Relaxed structures: R-3m TlBiS2(0001) on R-3m Sb2Te3(0001)

2 cells of TlBiS2(0001) on 2 of Sb2Te3(0001), with [11-20] along [1-210]; the film is strained by +4.4% and +4.4% in the plane and −5.2% along its normal. The learned potential PET-MAD placed the film on the substrate, for up to three pairs of terminations. DFT then relaxed up to 6 Å on each side of the interface, with the rest of the substrate held and the rest of the film rigid, and the same atoms of each slab alone.

The interface (6 Bi, 12 S, 12 Sb, 18 Te and 6 Tl atoms), relaxed in r2SCAN+rVV10:
54
Lattice="4.2821 0 0 0 7.4168 0 0 0 64.8" pbc="T T F"
Te 0.005 0 6.881
Te 2.146 3.709 6.881
Sb 2.145 1.239 8.572
Sb 0.004 4.948 8.572
Te 0.002 2.474 10.544
Te 2.143 6.183 10.544
Sb 0 0 12.512
Sb 2.141 3.708 12.512
Te 2.141 1.236 14.213
Te 0 4.944 14.213
Te 0 2.472 17.242
Te 2.141 6.181 17.242
Sb 0 0 18.943
Sb 2.141 3.708 18.943
Te 2.141 1.236 20.917
Te 0 4.944 20.917
Sb 0 2.472 22.891
Sb 2.141 6.181 22.891
Te 0 0 24.592
Te 2.141 3.708 24.592
Te 2.141 1.236 27.621
Te 0 4.944 27.621
Sb 0 2.472 29.322
Sb 2.141 6.181 29.322
Te 2.14 3.716 31.323
Te 4.281 7.385 31.291
Sb 2.139 1.205 33.235
Sb 4.28 4.932 33.342
Te 4.28 2.389 34.966
Te 2.14 6.218 35.025
Tl 2.128 3.642 37.39
S 2.115 1.34 39.121
S 4.273 4.84 39.069
Bi 4.273 2.449 40.556
Bi 2.098 6.13 40.593
S 4.268 7.315 42.037
S 2.112 3.808 42.075
Tl 2.118 1.234 44.084
Tl 4.259 4.942 44.084
S 4.255 2.47 46.086
S 2.114 6.178 46.086
Bi 2.115 3.704 47.568
Bi 4.256 7.412 47.568
S 2.115 1.233 49.05
S 4.257 4.941 49.05
Tl 4.259 2.47 51.052
Tl 2.118 6.178 51.052
S 2.118 3.522 53.066
S 4.255 0.172 53.167
Bi 2.108 1.296 54.585
Bi 4.257 4.927 54.609
S 2.118 5.994 56.017
S 4.257 2.656 56.129
Tl 2.118 3.79 57.931

The strained slab of R-3m TlBiS2(0001) alone (6 Bi, 12 S and 6 Tl atoms), relaxed in r2SCAN+rVV10:
24
Lattice="4.2821 0 0 0 7.4168 0 0 0 34.56" pbc="T T F"
Tl 2.111 3.603 6.983
S 4.251 4.771 8.74
S 2.109 1.382 8.832
Bi 4.25 2.459 10.253
Bi 2.111 6.096 10.304
S 4.251 7.274 11.719
S 2.109 3.824 11.782
Tl 2.111 1.219 13.793
Tl 4.253 4.927 13.793
S 4.249 2.455 15.795
S 2.108 6.163 15.795
Bi 2.109 3.689 17.277
Bi 4.25 7.397 17.277
S 2.11 1.218 18.758
S 4.251 4.926 18.758
Tl 4.253 2.455 20.761
Tl 2.111 6.163 20.761
S 2.112 3.507 22.774
S 4.249 0.157 22.876
Bi 2.103 1.281 24.294
Bi 4.251 4.912 24.318
S 2.112 5.979 25.726
S 4.251 2.642 25.838
Tl 2.112 3.775 27.64
